Relaxed structures: Pm-3m NiAl(111) on I41/amd YVO4(100)

6 cells of NiAl(111) on 2 of YVO4(100), with [1-21] along [010]; the film is strained by +3.7% and +1.5% in the plane and −0.7% along its normal. The learned potential PET-MAD placed the film on the substrate, for up to three pairs of terminations. DFT then relaxed up to 6 Å on each side of the interface, with the rest of the substrate held and the rest of the film rigid, and the same atoms of each slab alone.

The interface (42 Al, 42 Ni, 96 O, 24 V and 24 Y atoms), relaxed in r2SCAN+rVV10:
228
Lattice="0 7.1039 0 -12.5675 0 0 0 0 44.8" pbc="T T F"
O -6.686 0.001 6.53
O -0.403 0.001 6.53
O -7.448 3.547 6.529
O -1.164 3.547 6.529
O -8.986 1.297 7.664
O -2.703 1.297 7.664
O -11.431 2.249 7.662
O -5.147 2.249 7.662
V -6.292 3.55 7.715
V -0.008 3.55 7.715
O -11.432 4.851 7.658
O -5.148 4.851 7.658
O -8.983 5.801 7.661
O -2.7 5.801 7.661
V -7.842 7.101 7.718
V -1.558 7.101 7.718
Y -9.385 3.549 7.854
Y -3.102 3.549 7.854
Y -11.033 7.101 7.854
Y -4.75 7.101 7.854
O -7.35 3.552 9.093
O -1.067 3.552 9.093
O -6.783 7.098 9.095
O -0.499 7.098 9.095
O -9.89 3.553 10.031
O -3.606 3.553 10.031
O -10.529 7.1 10.032
O -4.245 7.1 10.032
V -9.428 0 11.343
V -3.144 0 11.343
O -8.339 1.308 11.346
O -2.055 1.308 11.346
O -12.079 2.243 11.346
O -5.795 2.243 11.346
V -10.992 3.552 11.342
Y -7.84 3.552 11.317
V -4.708 3.552 11.342
Y -1.556 3.552 11.317
O -12.083 4.859 11.347
O -5.799 4.859 11.347
Y -6.295 7.103 11.319
Y -0.011 7.103 11.319
O -8.339 5.795 11.351
O -2.055 5.795 11.351
O -10.52 0 12.647
O -4.236 0 12.647
O -9.902 3.552 12.647
O -3.618 3.552 12.647
O -6.76 0 13.572
O -0.477 0 13.572
O -7.378 3.552 13.572
O -1.094 3.552 13.572
Y -10.996 0 14.886
V -7.855 0 14.886
Y -4.713 0 14.886
V -1.571 0 14.886
O -8.949 1.313 14.886
O -2.665 1.313 14.886
O -11.473 2.239 14.886
O -5.189 2.239 14.886
Y -9.426 3.552 14.886
V -6.284 3.552 14.886
Y -3.142 3.552 14.886
V 0 3.552 14.886
O -11.473 4.865 14.886
O -5.189 4.865 14.886
O -8.949 5.79 14.886
O -2.665 5.79 14.886
O -6.76 0 16.199
O -0.477 0 16.199
O -7.378 3.552 16.199
O -1.094 3.552 16.199
O -10.52 0 17.124
O -4.236 0 17.124
O -9.902 3.552 17.124
O -3.618 3.552 17.124
V -9.426 0 18.438
Y -6.284 0 18.438
V -3.142 0 18.438
Y 0 0 18.438
O -8.331 1.313 18.438
O -2.048 1.313 18.438
O -12.091 2.239 18.438
O -5.807 2.239 18.438
V -10.996 3.552 18.438
Y -7.855 3.552 18.438
V -4.713 3.552 18.438
Y -1.571 3.552 18.438
O -12.091 4.865 18.438
O -5.807 4.865 18.438
O -8.331 5.79 18.438
O -2.048 5.79 18.438
O -10.52 0 19.751
O -4.236 0 19.751
O -9.902 3.552 19.751
O -3.618 3.552 19.751
O -6.76 0 20.676
O -0.477 0 20.676
O -7.378 3.552 20.676
O -1.094 3.552 20.676
O -8.939 1.34 21.949
O -5.2 4.892 21.948
V -7.854 0.034 21.98
Y -4.707 0.018 21.985
O -11.474 2.218 21.959
O -5.183 2.272 22.033
Y -3.145 3.537 21.963
V -0.001 3.518 21.985
Y -9.432 3.57 21.985
V -6.285 3.586 21.98
O -8.957 5.824 22.032
O -2.665 5.77 21.959
Y -10.994 7.089 21.964
V -1.571 7.07 21.985
O -2.672 1.281 22.054
O -11.467 4.833 22.055
O -6.749 0.131 23.298
O -1.105 3.415 23.297
O -7.39 3.684 23.298
O -0.467 6.968 23.297
O -10.537 0.269 24.209
O -3.604 3.821 24.208
O -9.851 3.321 24.279
O -4.29 6.873 24.28
O -5.946 2.41 25.239
O -8.196 5.962 25.239
O -1.904 1.048 25.37
O -12.238 4.6 25.369
V -9.39 0.077 25.469
Y -6.237 0.163 25.468
Y -1.634 3.295 25.475
V -4.753 3.629 25.467
Y -7.905 3.715 25.468
Y -12.509 6.847 25.475
V -11.01 3.409 25.558
V -3.133 6.961 25.56
O -8.354 1.471 26.143
O -5.788 5.023 26.142
O -12.059 2.007 26.163
O -2.082 5.558 26.163
O -3.587 2.984 26.613
O -10.557 6.534 26.613
O -4.252 0.38 26.856
O -9.892 3.931 26.856
Al -4.046 1.859 27.949
Al -10.098 5.409 27.949
Al -8.072 1.574 28.007
Al -12.381 1.806 28.002
Al -6.072 5.125 28.007
Al -1.762 5.358 28.002
Ni -10.19 2.902 28.911
Ni -6.104 2.857 28.898
Ni -1.778 3.022 28.869
Ni -8.04 6.409 28.897
Ni -3.954 6.454 28.91
Ni -12.366 6.574 28.869
Al -6.038 0.515 29.538
Al -10.202 0.583 29.538
Al -1.846 0.619 29.481
Al -8.106 4.067 29.538
Al -3.941 4.135 29.538
Al -12.298 4.171 29.481
Ni -3.925 1.746 30.31
Ni -10.219 5.298 30.311
Ni -8.123 1.725 30.43
Ni -12.28 1.772 30.417
Ni -6.021 5.277 30.43
Ni -1.864 5.325 30.417
Al -10.208 2.924 31.25
Al -1.838 2.925 31.24
Al -12.306 6.477 31.24
Al -3.936 6.476 31.249
Al -6.015 2.896 31.261
Al -8.128 6.448 31.261
Ni -10.209 0.545 32.004
Ni -6.025 0.524 32.034
Ni -1.845 0.532 31.995
Ni -12.299 4.084 31.996
Ni -8.118 4.076 32.034
Ni -3.935 4.097 32.004
Al -3.925 1.712 32.84
Al -10.218 5.264 32.841
Al -12.311 1.711 32.863
Al -8.12 1.704 32.871
Al -6.024 5.256 32.871
Al -1.832 5.263 32.863
Ni -10.212 2.879 33.663
Ni -6.023 2.879 33.663
Ni -1.834 2.879 33.663
Ni -12.307 6.431 33.663
Ni -8.117 6.431 33.663
Ni -3.928 6.431 33.663
Al -10.216 0.497 34.52
Al -6.027 0.497 34.52
Al -1.837 0.497 34.52
Al -12.31 4.049 34.52
Al -8.121 4.049 34.52
Al -3.932 4.049 34.52
Ni -12.312 1.669 35.298
Ni -8.123 1.669 35.298
Ni -3.934 1.669 35.298
Ni -10.218 5.221 35.298
Ni -6.029 5.221 35.298
Ni -1.84 5.221 35.298
Al -10.217 2.845 36.073
Al -6.028 2.845 36.073
Al -1.838 2.845 36.073
Al -12.311 6.397 36.073
Al -8.122 6.397 36.073
Al -3.933 6.397 36.073
Ni -10.214 0.46 37.009
Ni -6.025 0.46 37.009
Ni -1.835 0.46 37.009
Ni -12.308 4.012 37.009
Ni -8.119 4.012 37.009
Ni -3.93 4.012 37.009
Al -12.309 1.64 37.815
Al -8.12 1.64 37.815
Al -3.931 1.64 37.815
Al -10.215 5.192 37.815
Al -6.025 5.192 37.815
Al -1.836 5.192 37.815
Ni -10.213 2.808 38.306
Ni -6.024 2.808 38.306
Ni -1.835 2.808 38.306
Ni -12.308 6.36 38.306
Ni -8.118 6.36 38.306
Ni -3.929 6.36 38.306

The strained slab of Pm-3m NiAl(111) alone (42 Al and 42 Ni atoms), relaxed in r2SCAN+rVV10:
84
Lattice="0 7.1039 0 -12.5675 0 0 0 0 24" pbc="T T F"
Al -12.311 1.784 6.858
Al -8.121 1.784 6.858
Al -3.933 1.784 6.858
Al -10.215 5.336 6.858
Al -6.027 5.336 6.858
Al -1.837 5.336 6.858
Ni -10.216 2.967 7.667
Ni -6.027 2.967 7.667
Ni -1.838 2.967 7.667
Ni -12.31 6.519 7.667
Ni -8.121 6.519 7.667
Ni -3.932 6.519 7.667
Al -10.216 0.586 8.298
Al -6.027 0.586 8.299
Al -1.837 0.587 8.298
Al -12.31 4.138 8.298
Al -8.121 4.138 8.299
Al -3.932 4.138 8.298
Ni -12.31 1.765 9.25
Ni -8.121 1.765 9.25
Ni -3.931 1.765 9.251
Ni -10.217 5.317 9.251
Ni -6.027 5.316 9.25
Ni -1.838 5.317 9.25
Al -10.215 2.928 10.057
Al -6.026 2.928 10.057
Al -1.837 2.928 10.057
Al -12.311 6.48 10.057
Al -8.121 6.48 10.057
Al -3.932 6.48 10.057
Ni -10.216 0.546 10.836
Ni -6.027 0.546 10.836
Ni -1.837 0.546 10.836
Ni -12.309 4.098 10.836
Ni -8.12 4.098 10.836
Ni -3.931 4.098 10.836
Al -12.309 1.718 11.68
Al -8.12 1.718 11.68
Al -3.931 1.718 11.68
Al -10.214 5.27 11.681
Al -6.025 5.27 11.68
Al -1.836 5.27 11.68
Ni -10.213 2.885 12.479
Ni -6.024 2.885 12.479
Ni -1.835 2.885 12.479
Ni -12.307 6.437 12.479
Ni -8.118 6.437 12.479
Ni -3.929 6.437 12.479
Al -10.216 0.503 13.336
Al -6.027 0.503 13.336
Al -1.838 0.503 13.336
Al -12.311 4.055 13.336
Al -8.122 4.055 13.336
Al -3.933 4.055 13.336
Ni -12.313 1.676 14.114
Ni -8.124 1.676 14.114
Ni -3.935 1.676 14.114
Ni -10.219 5.228 14.114
Ni -6.03 5.228 14.114
Ni -1.84 5.228 14.114
Al -10.218 2.851 14.889
Al -6.028 2.851 14.889
Al -1.839 2.851 14.889
Al -12.312 6.403 14.889
Al -8.123 6.403 14.889
Al -3.934 6.403 14.889
Ni -10.215 0.466 15.825
Ni -6.025 0.466 15.825
Ni -1.836 0.466 15.825
Ni -12.309 4.018 15.825
Ni -8.12 4.018 15.825
Ni -3.931 4.018 15.825
Al -12.31 1.646 16.631
Al -8.121 1.646 16.631
Al -3.932 1.646 16.631
Al -10.215 5.198 16.631
Al -6.026 5.198 16.631
Al -1.837 5.198 16.631
Ni -10.214 2.814 17.122
Ni -6.025 2.814 17.122
Ni -1.835 2.814 17.122
Ni -12.308 6.366 17.122
Ni -8.119 6.366 17.122
Ni -3.93 6.366 17.122

The interface (42 Al, 42 Ni, 96 O, 24 V and 24 Y atoms), relaxed in r2SCAN+rVV10:
228
Lattice="0 7.1039 0 -12.5675 0 0 0 0 44.8" pbc="T T F"
O -6.686 0.001 6.528
O -0.403 0.001 6.528
O -7.448 3.547 6.527
O -1.164 3.547 6.527
O -8.986 1.297 7.661
O -2.703 1.297 7.661
O -11.431 2.249 7.66
O -5.147 2.249 7.66
V -6.292 3.55 7.713
V -0.008 3.55 7.713
O -11.432 4.851 7.655
O -5.148 4.851 7.655
O -8.983 5.801 7.659
O -2.7 5.801 7.659
V -7.842 7.101 7.715
V -1.558 7.101 7.715
Y -9.385 3.549 7.852
Y -3.102 3.549 7.852
Y -11.033 7.101 7.851
Y -4.75 7.101 7.851
O -7.35 3.552 9.091
O -1.067 3.552 9.091
O -6.783 7.098 9.092
O -0.499 7.098 9.092
O -9.89 3.553 10.028
O -3.606 3.553 10.028
O -10.529 7.1 10.03
O -4.245 7.1 10.03
V -9.428 0 11.34
V -3.144 0 11.34
O -8.339 1.308 11.343
O -2.055 1.308 11.343
O -12.079 2.243 11.344
O -5.795 2.243 11.344
V -10.992 3.552 11.339
Y -7.84 3.552 11.315
V -4.708 3.552 11.339
Y -1.556 3.552 11.315
O -12.083 4.859 11.345
O -5.799 4.859 11.345
O -8.339 5.795 11.348
O -2.055 5.795 11.348
Y -6.295 7.103 11.317
Y -0.011 7.103 11.317
O -10.52 0 12.645
O -4.236 0 12.645
O -9.902 3.552 12.645
O -3.618 3.552 12.645
O -6.76 0 13.57
O -0.477 0 13.57
O -7.378 3.552 13.57
O -1.094 3.552 13.57
Y -10.996 0 14.884
V -7.855 0 14.884
Y -4.713 0 14.884
V -1.571 0 14.884
O -8.949 1.313 14.884
O -2.665 1.313 14.884
O -11.473 2.239 14.884
O -5.189 2.239 14.884
Y -9.426 3.552 14.884
V -6.284 3.552 14.884
Y -3.142 3.552 14.884
V 0 3.552 14.884
O -11.473 4.865 14.884
O -5.189 4.865 14.884
O -8.949 5.79 14.884
O -2.665 5.79 14.884
O -6.76 0 16.197
O -0.477 0 16.197
O -7.378 3.552 16.197
O -1.094 3.552 16.197
O -10.52 0 17.122
O -4.236 0 17.122
O -9.902 3.552 17.122
O -3.618 3.552 17.122
V -9.426 0 18.436
Y -6.284 0 18.436
V -3.142 0 18.436
Y 0 0 18.436
O -8.331 1.313 18.436
O -2.048 1.313 18.436
O -12.091 2.239 18.436
O -5.807 2.239 18.436
V -10.996 3.552 18.436
Y -7.855 3.552 18.436
V -4.713 3.552 18.436
Y -1.571 3.552 18.436
O -12.091 4.865 18.436
O -5.807 4.865 18.436
O -8.331 5.79 18.436
O -2.048 5.79 18.436
O -10.52 0 19.749
O -4.236 0 19.749
O -9.902 3.552 19.749
O -3.618 3.552 19.749
O -6.76 0 20.674
O -0.477 0 20.674
O -7.378 3.552 20.674
O -1.094 3.552 20.674
O -11.495 4.886 21.934
Y -11 0.014 21.984
V -1.561 0.015 21.997
O -8.957 1.298 22.013
O -2.652 1.323 21.99
O -5.19 2.222 21.976
O -11.484 2.262 22.016
Y -9.437 3.546 21.955
V -6.275 3.534 21.968
Y -3.142 3.559 22
V -0.01 3.578 21.989
O -5.175 4.844 22.016
O -8.95 5.784 21.955
O -2.664 5.811 22.027
V -7.86 7.088 21.96
Y -4.681 7.094 22.019
O -6.724 7.016 23.244
O -0.47 0.058 23.316
O -7.399 3.484 23.258
O -1.105 3.651 23.313
O -9.949 3.779 24.162
O -3.606 3.367 24.28
O -10.564 6.932 24.252
O -4.219 0.109 24.355
O -8.284 1.175 25.236
O -12.181 2.333 25.292
O -5.872 4.721 25.306
Y -7.866 3.43 25.416
O -1.988 5.901 25.394
Y -6.316 6.985 25.4
Y -0.019 0.105 25.541
V -10.997 3.574 25.499
Y -1.581 3.661 25.54
V -9.408 7.026 25.504
V -4.748 3.472 25.558
O -5.851 2.118 25.831
V -3.196 7.09 25.757
O -12.023 4.968 25.938
O -8.33 5.675 25.867
O -2.138 1.398 25.993
O -9.765 3.133 26.604
O -10.492 0.271 26.86
O -3.557 3.844 26.851
O -4.621 6.723 26.868
Ni -6.08 2.076 27.827
Ni -1.721 1.628 27.925
Ni -12.256 5.183 27.918
Ni -7.899 5.523 27.879
Ni -10.246 1.976 28.022
Ni -3.602 5.541 27.996
Al -3.808 3.02 28.535
Al -10.133 6.561 28.547
Al -5.812 6.706 28.503
Al -12.344 2.945 28.663
Al -8.024 3.151 28.666
Al -1.563 6.513 28.678
Ni -7.978 0.715 29.35
Ni -1.759 4.193 29.417
Ni -5.885 4.308 29.386
Ni -12.161 0.651 29.454
Ni -3.735 0.666 29.486
Ni -10.138 4.212 29.453
Al -5.875 1.887 30.171
Al -8.002 5.442 30.209
Al -10.073 1.839 30.294
Al -1.706 1.837 30.271
Al -12.183 5.381 30.257
Al -3.797 5.401 30.289
Ni -3.789 3.037 31.04
Ni -10.093 6.579 31.04
Ni -5.871 6.611 31.024
Ni -12.173 3.032 31.111
Ni -7.987 3.042 31.092
Ni -1.702 6.583 31.123
Al -7.978 0.655 31.847
Al -12.167 0.645 31.893
Al -3.799 0.659 31.898
Al -10.08 4.207 31.888
Al -5.889 4.218 31.857
Al -1.708 4.198 31.882
Ni -5.892 1.838 32.64
Ni -10.066 1.824 32.7
Ni -1.691 1.828 32.703
Ni -12.186 5.375 32.693
Ni -7.982 5.388 32.664
Ni -3.798 5.381 32.7
Al -12.173 2.997 33.506
Al -7.984 2.997 33.506
Al -3.795 2.997 33.506
Al -10.079 6.549 33.506
Al -5.89 6.549 33.506
Al -1.701 6.549 33.506
Ni -12.174 0.618 34.349
Ni -7.985 0.618 34.349
Ni -3.796 0.618 34.349
Ni -10.08 4.169 34.349
Ni -5.89 4.169 34.349
Ni -1.701 4.169 34.349
Al -10.08 1.792 35.15
Al -5.891 1.792 35.15
Al -1.702 1.792 35.15
Al -12.175 5.343 35.15
Al -7.985 5.343 35.15
Al -3.796 5.343 35.15
Ni -12.178 2.959 35.921
Ni -7.989 2.959 35.921
Ni -3.8 2.959 35.921
Ni -10.084 6.511 35.921
Ni -5.894 6.511 35.921
Ni -1.705 6.511 35.921
Al -12.175 0.589 36.88
Al -7.986 0.589 36.88
Al -3.797 0.589 36.88
Al -10.081 4.141 36.88
Al -5.892 4.141 36.88
Al -1.703 4.141 36.88
Ni -10.079 1.767 37.547
Ni -5.889 1.767 37.547
Ni -1.7 1.767 37.547
Ni -12.173 5.319 37.547
Ni -7.984 5.319 37.547
Ni -3.795 5.319 37.547
Al -12.175 2.952 38.318
Al -7.985 2.952 38.318
Al -3.796 2.952 38.318
Al -10.08 6.504 38.318
Al -5.891 6.504 38.318
Al -1.702 6.504 38.318

The strained slab of Pm-3m NiAl(111) alone (42 Al and 42 Ni atoms), relaxed in r2SCAN+rVV10:
84
Lattice="0 7.1039 0 -12.5675 0 0 0 0 24" pbc="T T F"
Ni -10.089 1.89 6.88
Ni -5.899 1.889 6.88
Ni -1.71 1.89 6.88
Ni -12.183 5.442 6.88
Ni -7.994 5.442 6.88
Ni -3.805 5.442 6.88
Al -12.183 3.057 7.361
Al -7.994 3.057 7.361
Al -3.805 3.057 7.361
Al -10.089 6.609 7.361
Al -5.899 6.609 7.361
Al -1.71 6.609 7.361
Ni -12.183 0.687 8.171
Ni -7.994 0.687 8.17
Ni -3.805 0.687 8.171
Ni -10.089 4.239 8.171
Ni -5.899 4.239 8.171
Ni -1.71 4.239 8.171
Al -5.899 1.85 9.107
Al -1.71 1.85 9.107
Al -10.088 1.85 9.107
Al -12.183 5.402 9.107
Al -7.994 5.402 9.107
Al -3.804 5.402 9.107
Ni -12.182 3.018 9.869
Ni -7.993 3.018 9.869
Ni -3.804 3.018 9.869
Ni -10.088 6.57 9.869
Ni -5.899 6.57 9.869
Ni -1.709 6.57 9.869
Al -12.183 0.64 10.674
Al -7.993 0.64 10.674
Al -3.804 0.64 10.674
Al -10.088 4.192 10.674
Al -5.899 4.192 10.674
Al -1.71 4.192 10.674
Ni -10.088 1.815 11.512
Ni -5.899 1.815 11.512
Ni -1.71 1.815 11.512
Ni -12.182 5.367 11.512
Ni -7.993 5.367 11.512
Ni -3.804 5.367 11.512
Al -12.183 2.982 12.31
Al -7.994 2.982 12.31
Al -3.804 2.982 12.31
Al -10.088 6.534 12.31
Al -5.899 6.534 12.31
Al -1.71 6.534 12.31
Ni -12.183 0.602 13.153
Ni -7.994 0.602 13.153
Ni -3.805 0.602 13.153
Ni -10.089 4.154 13.153
Ni -5.9 4.154 13.153
Ni -1.71 4.154 13.153
Al -10.089 1.776 13.954
Al -5.9 1.776 13.954
Al -1.711 1.776 13.954
Al -12.184 5.328 13.954
Al -7.995 5.328 13.954
Al -3.805 5.328 13.954
Ni -12.188 2.943 14.725
Ni -7.998 2.943 14.725
Ni -3.809 2.943 14.725
Ni -10.093 6.495 14.725
Ni -5.904 6.495 14.725
Ni -1.715 6.495 14.725
Al -12.185 0.574 15.684
Al -7.996 0.574 15.684
Al -3.807 0.574 15.684
Al -10.09 4.126 15.684
Al -5.901 4.126 15.684
Al -1.712 4.126 15.684
Ni -10.088 1.752 16.352
Ni -5.899 1.752 16.352
Ni -1.71 1.752 16.352
Ni -12.182 5.304 16.352
Ni -7.993 5.304 16.352
Ni -3.804 5.304 16.352
Al -12.184 2.937 17.123
Al -7.995 2.937 17.123
Al -3.805 2.937 17.123
Al -10.089 6.489 17.123
Al -5.9 6.489 17.123
Al -1.711 6.489 17.123
